Relaxed structures: Pnma ZrPtGe(001) on Fm-3m CaO(100)

3 cells of ZrPtGe(001) on 7 of CaO(100), with [1-10] along [01-3]; the film is strained by +3.5% and −2.5% in the plane and −0.2% along its normal. The learned potential PET-MAD placed the film on the substrate, for up to three pairs of terminations. DFT then relaxed up to 6 Å on each side of the interface, with the rest of the substrate held and the rest of the film rigid, and the same atoms of each slab alone.

The interface (56 Ca, 18 Ge, 56 O, 18 Pt and 18 Zr atoms), relaxed in r2SCAN+rVV10:
166
Lattice="3.3892 6.7783 0 -10.1675 3.3892 0 0 0 43.2" pbc="T T F"
Ca -1.694 1.692 7.01
O -6.779 3.386 7.041
O -3.39 3.386 7.041
O -0.001 3.386 7.041
Ca -8.472 5.081 7.01
Ca -5.083 5.081 7.01
Ca -1.694 5.081 7.01
Ca 1.696 5.081 7.01
O -6.779 6.775 7.041
O -3.39 6.775 7.041
O -0.001 6.775 7.041
O 3.389 6.775 7.041
Ca -5.083 8.47 7.01
Ca -1.694 8.47 7.01
O -5.085 1.694 9.386
O -1.695 1.694 9.386
Ca -6.778 3.388 9.376
Ca -3.389 3.388 9.376
Ca 0.001 3.388 9.376
O -8.474 5.084 9.386
O -5.085 5.084 9.386
O -1.695 5.084 9.386
O 1.694 5.084 9.386
Ca -6.778 6.777 9.376
Ca -3.389 6.777 9.376
Ca 0.001 6.777 9.376
Ca 3.39 6.777 9.376
O -5.085 8.473 9.386
O 0 0 11.768
Ca -5.084 1.695 11.768
Ca -1.695 1.695 11.768
O -6.778 3.389 11.768
O -3.389 3.389 11.768
O 0 3.389 11.768
Ca -8.473 5.084 11.768
Ca -5.084 5.084 11.768
Ca -1.695 5.084 11.768
Ca 1.695 5.084 11.768
O -6.778 6.778 11.768
O -3.389 6.778 11.768
O 0 6.778 11.768
Ca -5.084 8.473 11.768
Ca 0 0 14.164
O -5.084 1.695 14.164
O -1.695 1.695 14.164
Ca -6.778 3.389 14.164
Ca -3.389 3.389 14.164
Ca 0 3.389 14.164
O -8.473 5.084 14.164
O -5.084 5.084 14.164
O -1.695 5.084 14.164
O 1.695 5.084 14.164
Ca -6.778 6.778 14.164
Ca -3.389 6.778 14.164
Ca 0 6.778 14.164
O -5.084 8.473 14.164
O 0 0 16.561
Ca -5.084 1.695 16.561
Ca -1.695 1.695 16.561
O -6.778 3.389 16.561
O -3.389 3.389 16.561
O 0 3.389 16.561
Ca -8.473 5.084 16.561
Ca -5.084 5.084 16.561
Ca -1.695 5.084 16.561
Ca 1.695 5.084 16.561
O -6.778 6.778 16.561
O -3.389 6.778 16.561
O 0 6.778 16.561
Ca -5.084 8.473 16.561
Ca 0 0 18.957
O -5.084 1.695 18.957
O -1.695 1.695 18.957
Ca -6.778 3.389 18.957
Ca -3.389 3.389 18.957
Ca 0 3.389 18.957
O -8.473 5.084 18.957
O -5.084 5.084 18.957
O -1.695 5.084 18.957
O 1.695 5.084 18.957
Ca -6.778 6.778 18.957
Ca -3.389 6.778 18.957
Ca 0 6.778 18.957
O -5.084 8.473 18.957
Ca -5.099 1.708 21.316
Ca -1.685 1.702 21.298
O -0.042 3.363 21.347
Ca -5.083 5.093 21.319
Ca 1.686 5.063 21.333
O 0.029 6.795 21.349
O -0.029 0.015 21.351
O -6.756 3.43 21.355
O -3.378 3.397 21.362
Ca -8.481 5.091 21.353
Ca -1.681 5.061 21.365
O -3.405 6.746 21.362
O -6.722 6.767 21.351
Ca -5.056 8.489 21.356
O -5.072 1.692 23.509
O -8.512 5.079 23.579
O 1.736 5.071 23.568
O -1.693 5.016 23.684
Ca -0.065 6.731 23.727
Ca -6.783 6.824 23.747
O -5.017 8.461 23.668
Ca -3.463 3.368 23.754
Ca -3.259 6.856 23.795
Ca -6.791 10.108 23.754
Ca -6.836 3.437 23.91
Ca 0.141 3.424 24.001
O -5.009 5.168 24.17
O -1.856 1.689 24.307
Pt -4.842 8.383 25.917
Pt -1.965 4.781 25.975
Pt -9.513 4.355 26.327
Zr -4.805 5.186 26.279
Zr -2.138 1.66 26.352
Ge -5.025 2.446 26.351
Ge 0.357 5.829 26.462
Ge -7.522 5.872 26.462
Zr -7.182 8.556 27.073
Zr -1.843 6.967 27.85
Zr -7.323 3.425 27.878
Zr 0.372 3.48 27.935
Ge -4.625 7.531 28.244
Ge -2.44 4.205 28.267
Ge -0.211 0.822 28.565
Pt -4.569 2.998 28.789
Pt 0.977 6.35 28.849
Pt -6.837 6.309 28.852
Pt -1.771 2.287 29.82
Pt -3.924 5.639 29.799
Pt -6.182 8.982 29.786
Ge -6.177 4.326 30.243
Ge 1.683 4.345 30.223
Ge -0.613 7.761 30.226
Zr -1.111 5.056 30.642
Zr -3.359 8.428 30.642
Zr -8.93 5.063 30.721
Zr -3.865 3.367 31.716
Zr -6.124 6.756 31.716
Zr 1.784 6.756 31.716
Ge -1.165 2.643 32.247
Ge -3.424 6.032 32.247
Ge -5.684 9.421 32.247
Pt -6.867 3.954 32.629
Pt 1.041 3.954 32.629
Pt -1.219 7.343 32.629
Pt 0.452 1.267 33.641
Pt -1.807 4.656 33.641
Pt -4.066 8.045 33.641
Ge -5.259 2.566 33.942
Ge -7.519 5.956 33.942
Ge 0.389 5.956 33.942
Zr -2.387 1.876 34.69
Zr -4.646 5.265 34.69
Zr -6.906 8.654 34.69
Zr -7.595 3.554 35.53
Zr 0.314 3.554 35.53
Zr -1.946 6.943 35.53
Ge -0.041 0.904 36.221
Pt -4.48 2.923 36.206
Ge -2.301 4.293 36.221
Pt -6.739 6.312 36.206
Pt 1.169 6.312 36.206
Ge -4.56 7.682 36.221

The strained slab of Pnma ZrPtGe(001) alone (18 Ge, 18 Pt and 18 Zr atoms), relaxed in r2SCAN+rVV10:
54
Lattice="3.3892 6.7783 0 -10.1675 3.3892 0 0 0 23.04" pbc="T T F"
Ge -5.058 2.562 6.534
Pt -9.527 4.596 6.533
Pt -1.618 4.596 6.533
Ge -7.317 5.95 6.534
Ge 0.591 5.95 6.534
Pt -3.878 7.985 6.533
Zr -2.407 1.851 7.194
Zr -4.667 5.24 7.194
Zr -6.926 8.629 7.194
Zr -7.393 3.552 8.114
Zr 0.515 3.552 8.114
Zr -1.745 6.941 8.114
Ge -0.117 0.866 8.796
Ge -2.376 4.255 8.796
Ge -4.636 7.644 8.796
Pt -4.568 2.946 9.07
Pt -6.828 6.335 9.07
Pt 1.08 6.335 9.07
Pt -1.717 2.263 10.099
Pt -3.976 5.652 10.099
Pt -6.236 9.041 10.099
Ge -6.187 4.338 10.516
Ge 1.721 4.338 10.516
Ge -0.539 7.727 10.516
Zr -8.912 5.072 11.017
Zr -1.004 5.072 11.017
Zr -3.264 8.461 11.017
Zr -3.813 3.371 12.015
Zr -6.073 6.76 12.015
Zr 1.835 6.76 12.015
Ge -1.114 2.647 12.546
Ge -3.373 6.036 12.546
Ge -5.633 9.425 12.546
Pt -6.816 3.958 12.928
Pt 1.092 3.957 12.928
Pt -1.168 7.347 12.928
Pt 0.504 1.27 13.941
Pt -1.756 4.66 13.941
Pt -4.015 8.049 13.941
Ge -5.208 2.57 14.241
Ge -7.467 5.959 14.241
Ge 0.441 5.959 14.241
Zr -2.336 1.879 14.989
Zr -4.595 5.269 14.989
Zr -6.855 8.658 14.989
Zr -7.543 3.558 15.829
Zr 0.365 3.558 15.829
Zr -1.895 6.947 15.829
Ge 0.01 0.908 16.521
Pt -4.428 2.927 16.505
Ge -2.25 4.297 16.521
Pt -6.688 6.316 16.505
Pt 1.22 6.316 16.505
Ge -4.509 7.686 16.521

The interface (56 Ca, 18 Ge, 56 O, 18 Pt and 18 Zr atoms), relaxed in r2SCAN+rVV10:
166
Lattice="3.3892 6.7783 0 -10.1675 3.3892 0 0 0 43.2" pbc="T T F"
Ca -1.694 1.692 6.785
O -6.779 3.386 6.816
O -3.39 3.386 6.816
O -0.001 3.386 6.816
Ca -8.472 5.081 6.785
Ca -5.083 5.081 6.785
Ca -1.694 5.081 6.785
Ca 1.696 5.081 6.785
O -6.779 6.775 6.816
O -3.39 6.775 6.816
O -0.001 6.775 6.816
O 3.389 6.775 6.816
Ca -5.083 8.47 6.785
Ca -1.694 8.47 6.785
O -5.085 1.694 9.161
O -1.695 1.694 9.161
Ca -6.778 3.388 9.151
Ca -3.389 3.388 9.151
Ca 0.001 3.388 9.151
O -8.474 5.084 9.161
O -5.085 5.084 9.161
O -1.695 5.084 9.161
O 1.694 5.084 9.161
Ca -6.778 6.777 9.151
Ca -3.389 6.777 9.151
Ca 0.001 6.777 9.151
Ca 3.39 6.777 9.151
O -5.085 8.473 9.161
O 0 0 11.543
Ca -5.084 1.695 11.543
Ca -1.695 1.695 11.543
O -6.778 3.389 11.543
O -3.389 3.389 11.543
O 0 3.389 11.543
Ca -8.473 5.084 11.543
Ca -5.084 5.084 11.543
Ca -1.695 5.084 11.543
Ca 1.695 5.084 11.543
O -6.778 6.778 11.543
O -3.389 6.778 11.543
O 0 6.778 11.543
Ca -5.084 8.473 11.543
Ca 0 0 13.939
O -5.084 1.695 13.939
O -1.695 1.695 13.939
Ca -6.778 3.389 13.939
Ca -3.389 3.389 13.939
Ca 0 3.389 13.939
O -8.473 5.084 13.939
O -5.084 5.084 13.939
O -1.695 5.084 13.939
O 1.695 5.084 13.939
Ca -6.778 6.778 13.939
Ca -3.389 6.778 13.939
Ca 0 6.778 13.939
O -5.084 8.473 13.939
O 0 0 16.335
Ca -5.084 1.695 16.335
Ca -1.695 1.695 16.335
O -6.778 3.389 16.335
O -3.389 3.389 16.335
O 0 3.389 16.335
Ca -8.473 5.084 16.335
Ca -5.084 5.084 16.335
Ca -1.695 5.084 16.335
Ca 1.695 5.084 16.335
O -6.778 6.778 16.335
O -3.389 6.778 16.335
O 0 6.778 16.335
Ca -5.084 8.473 16.335
Ca 0 0 18.732
O -5.084 1.695 18.732
O -1.695 1.695 18.732
Ca -6.778 3.389 18.732
Ca -3.389 3.389 18.732
Ca 0 3.389 18.732
O -8.473 5.084 18.732
O -5.084 5.084 18.732
O -1.695 5.084 18.732
O 1.695 5.084 18.732
Ca -6.778 6.778 18.732
Ca -3.389 6.778 18.732
Ca 0 6.778 18.732
O -5.084 8.473 18.732
Ca -1.687 1.707 21.053
O -6.76 3.43 21.128
Ca -8.502 5.089 21.123
Ca -5.069 5.081 21.065
Ca -1.708 5.068 21.134
O -3.438 6.748 21.128
O -6.739 6.75 21.123
O 0.053 6.792 21.126
Ca -5.08 8.482 21.135
Ca -1.719 8.473 21.088
O -0.055 0.03 21.152
O -3.388 3.381 21.154
O -0.025 3.379 21.151
Ca 1.714 5.08 21.157
O -8.547 5.078 23.347
O -1.722 8.458 23.264
O -1.711 5.044 23.372
O -5.096 8.488 23.421
Ca -6.859 3.344 23.549
O 1.855 5.058 23.51
Ca -0.118 6.734 23.458
Ca -6.726 6.775 23.481
Ca -3.42 3.408 23.617
Ca -10.112 3.385 23.689
Ca 0.104 3.479 23.737
Ca -3.331 6.86 23.684
O -5.023 5.104 24.072
O -1.992 1.654 24.324
Ge -5.422 2.124 25.977
Ge -7.988 5.469 25.954
Ge -0.07 5.53 26.146
Zr -5.245 4.845 26.184
Zr -2.703 1.386 26.271
Zr -7.628 8.119 26.485
Zr -7.804 3.116 27.338
Zr -2.234 6.588 27.405
Zr 0.011 3.15 27.456
Ge -0.419 0.442 27.612
Ge -2.81 3.911 27.587
Ge -5.045 7.255 27.579
Pt -4.908 2.626 28.391
Pt -7.193 5.977 28.365
Pt 0.741 6.004 28.461
Pt -2.089 1.922 29.281
Pt -4.377 5.318 29.285
Pt -6.614 8.671 29.271
Ge -6.596 3.962 29.672
Ge 1.323 3.953 29.703
Ge -0.959 7.378 29.693
Zr -9.394 4.656 30.099
Zr -1.515 4.683 30.097
Zr -3.774 8.058 30.073
Zr -4.245 3.027 31.206
Zr -6.495 6.395 31.202
Zr 1.401 6.415 31.218
Ge -1.495 2.336 31.733
Ge -3.755 5.725 31.733
Ge -6.014 9.114 31.733
Pt -7.179 3.573 32.054
Pt 0.73 3.573 32.054
Pt -1.53 6.962 32.054
Pt -0.117 0.825 33.315
Pt -2.377 4.215 33.315
Pt -4.636 7.604 33.315
Ge -5.776 2.072 33.386
Ge -8.035 5.461 33.386
Ge -0.127 5.461 33.386
Zr -2.986 1.465 33.974
Zr -5.246 4.854 33.974
Zr -7.505 8.243 33.974
Zr -7.94 3.175 35.112
Zr -0.031 3.175 35.112
Zr -2.291 6.564 35.112
Pt -5.022 2.441 35.678
Pt -7.281 5.83 35.678
Pt 0.627 5.83 35.678
Ge -0.338 0.594 35.96
Ge -2.597 3.983 35.96
Ge -4.857 7.372 35.96
Pt -2.442 1.657 36.493
Pt -4.702 5.046 36.493
Pt -6.961 8.435 36.493

The strained slab of Pnma ZrPtGe(001) alone (18 Ge, 18 Pt and 18 Zr atoms), relaxed in r2SCAN+rVV10:
54
Lattice="3.3892 6.7783 0 -10.1675 3.3892 0 0 0 24" pbc="T T F"
Ge -5.636 2.194 6.755
Ge -7.895 5.583 6.755
Ge 0.013 5.583 6.755
Zr -3.022 1.424 7.343
Zr -5.281 4.813 7.343
Zr -7.541 8.203 7.343
Zr -7.9 3.209 8.15
Zr 0.008 3.209 8.15
Zr -2.251 6.598 8.15
Ge -0.511 0.559 8.434
Ge -2.771 3.948 8.435
Ge -5.03 7.337 8.434
Pt -4.97 2.652 9.211
Pt -7.229 6.041 9.211
Pt 0.679 6.041 9.211
Pt -2.181 1.95 10.098
Pt -4.441 5.34 10.098
Pt -6.7 8.729 10.098
Ge -6.679 3.99 10.495
Ge 1.229 3.99 10.495
Ge -1.031 7.379 10.495
Zr -9.46 4.707 10.906
Zr -1.552 4.707 10.906
Zr -3.811 8.096 10.906
Zr -4.304 3.053 12.019
Zr -6.563 6.442 12.019
Zr 1.345 6.442 12.019
Ge -1.549 2.373 12.551
Ge -3.809 5.762 12.551
Ge -6.068 9.151 12.551
Pt -7.232 3.61 12.871
Pt 0.676 3.61 12.871
Pt -1.584 6.999 12.871
Pt -0.171 0.863 14.132
Pt -2.431 4.252 14.132
Pt -4.69 7.641 14.132
Ge -5.83 2.109 14.204
Ge -8.089 5.498 14.204
Ge -0.181 5.498 14.204
Zr -3.04 1.502 14.791
Zr -5.299 4.891 14.791
Zr -7.559 8.28 14.791
Zr -7.993 3.212 15.929
Zr -0.085 3.212 15.929
Zr -2.345 6.601 15.929
Pt -5.075 2.478 16.495
Pt -7.335 5.867 16.495
Pt 0.573 5.867 16.495
Ge -0.392 0.631 16.777
Ge -2.651 4.02 16.777
Ge -4.911 7.409 16.777
Pt -2.496 1.694 17.31
Pt -4.756 5.083 17.31
Pt -7.015 8.472 17.31

The interface (56 Ca, 18 Ge, 56 O, 18 Pt and 18 Zr atoms), relaxed in r2SCAN+rVV10:
166
Lattice="3.3892 6.7783 0 -10.1675 3.3892 0 0 0 43.2" pbc="T T F"
Ca -1.694 1.692 6.777
O -6.779 3.386 6.807
O -3.39 3.386 6.807
O -0.001 3.386 6.807
Ca -8.472 5.081 6.777
Ca -5.083 5.081 6.777
Ca -1.694 5.081 6.777
Ca 1.696 5.081 6.777
O -6.779 6.775 6.807
O -3.39 6.775 6.807
O -0.001 6.775 6.807
O 3.389 6.775 6.807
Ca -5.083 8.47 6.777
Ca -1.694 8.47 6.777
Ca -6.778 3.388 9.142
Ca -3.389 3.388 9.142
Ca 0.001 3.388 9.142
Ca -6.778 6.777 9.142
Ca -3.389 6.777 9.142
Ca 0.001 6.777 9.142
Ca 3.39 6.777 9.142
O -5.085 1.694 9.152
O -1.695 1.694 9.152
O -8.474 5.084 9.152
O -5.085 5.084 9.152
O -1.695 5.084 9.152
O 1.694 5.084 9.152
O -5.085 8.473 9.152
O 0 0 11.534
Ca -5.084 1.695 11.534
Ca -1.695 1.695 11.534
O -6.778 3.389 11.534
O -3.389 3.389 11.534
O 0 3.389 11.534
Ca -8.473 5.084 11.534
Ca -5.084 5.084 11.534
Ca -1.695 5.084 11.534
Ca 1.695 5.084 11.534
O -6.778 6.778 11.534
O -3.389 6.778 11.534
O 0 6.778 11.534
Ca -5.084 8.473 11.534
Ca 0 0 13.931
O -5.084 1.695 13.931
O -1.695 1.695 13.931
Ca -6.778 3.389 13.931
Ca -3.389 3.389 13.931
Ca 0 3.389 13.931
O -8.473 5.084 13.931
O -5.084 5.084 13.931
O -1.695 5.084 13.931
O 1.695 5.084 13.931
Ca -6.778 6.778 13.931
Ca -3.389 6.778 13.931
Ca 0 6.778 13.931
O -5.084 8.473 13.931
O 0 0 16.327
Ca -5.084 1.695 16.327
Ca -1.695 1.695 16.327
O -6.778 3.389 16.327
O -3.389 3.389 16.327
O 0 3.389 16.327
Ca -8.473 5.084 16.327
Ca -5.084 5.084 16.327
Ca -1.695 5.084 16.327
Ca 1.695 5.084 16.327
O -6.778 6.778 16.327
O -3.389 6.778 16.327
O 0 6.778 16.327
Ca -5.084 8.473 16.327
Ca 0 0 18.724
O -5.084 1.695 18.724
O -1.695 1.695 18.724
Ca -6.778 3.389 18.724
Ca -3.389 3.389 18.724
Ca 0 3.389 18.724
O -8.473 5.084 18.724
O -5.084 5.084 18.724
O -1.695 5.084 18.724
O 1.695 5.084 18.724
Ca -6.778 6.778 18.724
Ca -3.389 6.778 18.724
Ca 0 6.778 18.724
O -5.084 8.473 18.724
Ca -5.098 1.7 21.108
Ca -1.693 1.687 21.096
O -6.768 3.394 21.124
O -3.397 3.383 21.11
O 0 3.383 21.125
Ca -8.474 5.076 21.108
Ca -5.087 5.089 21.1
Ca -1.699 5.087 21.093
Ca 1.699 5.08 21.115
O -6.777 6.774 21.122
O -3.399 6.779 21.127
O 0.009 6.785 21.117
O 3.37 6.775 21.134
Ca -5.082 8.472 21.117
O -1.736 1.678 23.45
O -8.473 5.067 23.395
O -1.685 5.09 23.359
O -5.085 8.482 23.424
O -5.112 1.719 23.451
Ca -10.113 3.374 23.534
Ca -6.803 3.379 23.535
Ca -3.39 3.421 23.453
Ca 0.004 3.399 23.51
O -5.077 5.058 23.465
O 1.71 5.065 23.489
Ca -6.781 6.746 23.502
Ca -3.363 6.819 23.545
Ca -0.072 6.755 23.482
Pt -1.851 1.789 25.613
Pt -4.827 5.031 25.716
Pt 1.783 4.684 25.843
Pt -5.199 2.028 26.46
Pt -7.564 5.534 26.525
Pt -0.319 6.244 26.453
Ge -5.53 7.219 26.494
Ge -3.091 3.58 26.626
Ge 2.875 6.877 26.706
Zr -8.036 2.875 27.246
Zr -0.062 3.056 27.161
Zr -2.82 6.305 27.303
Zr -2.991 1.232 28.255
Zr -5.464 4.614 28.313
Zr -7.598 7.946 28.377
Ge -0.29 5.336 28.828
Ge -2.464 8.691 28.844
Ge -8.189 5.263 28.896
Pt -2.497 4.019 29.086
Pt -4.786 7.387 29.132
Pt -0.219 0.6 29.168
Pt -7.52 3.269 30.227
Pt 0.385 3.327 30.207
Pt -1.869 6.693 30.224
Ge -1.814 2.036 30.631
Ge -4.075 5.405 30.615
Ge -6.33 8.796 30.677
Zr -4.55 2.735 31.138
Zr -6.81 6.124 31.138
Zr 1.099 6.124 31.138
Zr 0.493 1.014 32.171
Zr -1.766 4.403 32.171
Zr -4.026 7.793 32.171
Ge -6.949 3.689 32.634
Ge 0.959 3.689 32.634
Ge -1.3 7.078 32.634
Pt -2.455 1.644 33.052
Pt -4.715 5.033 33.052
Pt -6.974 8.423 33.052
Pt -5.279 2.342 33.939
Pt -7.538 5.732 33.939
Pt 0.37 5.732 33.939
Ge -0.777 0.279 34.629
Ge -3.037 3.668 34.629
Ge -5.296 7.057 34.629
Zr -8.191 2.937 35.022
Zr -0.283 2.937 35.022
Zr -2.543 6.326 35.022
Zr -3.32 1.14 35.782
Zr -5.579 4.529 35.782
Zr -7.838 7.919 35.782
Ge -8.16 5.317 36.451
Ge -0.252 5.317 36.451
Ge -2.511 8.706 36.451

The strained slab of Pnma ZrPtGe(001) alone (18 Ge, 18 Pt and 18 Zr atoms), relaxed in r2SCAN+rVV10:
54
Lattice="3.3892 6.7783 0 -10.1675 3.3892 0 0 0 24" pbc="T T F"
Pt -2.561 1.424 6.682
Pt -4.692 4.884 6.705
Pt 2.258 4.681 6.802
Ge -5.509 7.184 7.129
Ge -2.517 3.799 7.18
Ge -0.507 0.274 7.28
Pt -0.302 5.814 7.314
Pt -7.392 5.419 7.417
Pt -5.2 2.216 7.479
Zr 0.028 2.967 7.931
Zr -2.763 6.446 8.041
Zr -8.088 2.875 8.074
Zr -3.133 1.207 9.167
Zr -5.374 4.554 9.185
Zr -7.606 7.995 9.285
Ge -8.195 5.242 9.742
Ge -0.308 5.253 9.705
Ge -2.556 8.637 9.804
Pt -0.29 0.583 9.877
Pt -2.561 3.973 9.857
Pt -4.869 7.363 9.877
Pt -7.472 3.309 11.092
Pt 0.448 3.312 11.065
Pt -1.794 6.675 11.096
Ge -1.761 2.047 11.461
Ge -4.017 5.435 11.465
Ge -6.278 8.839 11.523
Zr -4.498 2.743 11.99
Zr -6.758 6.133 11.99
Zr 1.15 6.133 11.99
Zr -9.622 4.412 13.022
Zr -1.714 4.412 13.022
Zr -3.974 7.801 13.022
Ge -6.897 3.698 13.486
Ge 1.011 3.698 13.486
Ge -1.248 7.087 13.486
Pt -2.403 1.653 13.903
Pt -4.663 5.042 13.903
Pt -6.922 8.431 13.903
Pt -5.227 2.351 14.791
Pt -7.486 5.74 14.791
Pt 0.422 5.74 14.791
Ge -0.725 0.287 15.481
Ge -2.985 3.677 15.481
Ge -5.244 7.066 15.481
Zr -8.14 2.946 15.873
Zr -0.232 2.946 15.873
Zr -2.491 6.335 15.873
Zr -3.268 1.149 16.633
Zr -5.527 4.538 16.633
Zr -7.787 7.927 16.633
Ge -8.108 5.326 17.303
Ge -0.2 5.326 17.303
Ge -2.459 8.715 17.303
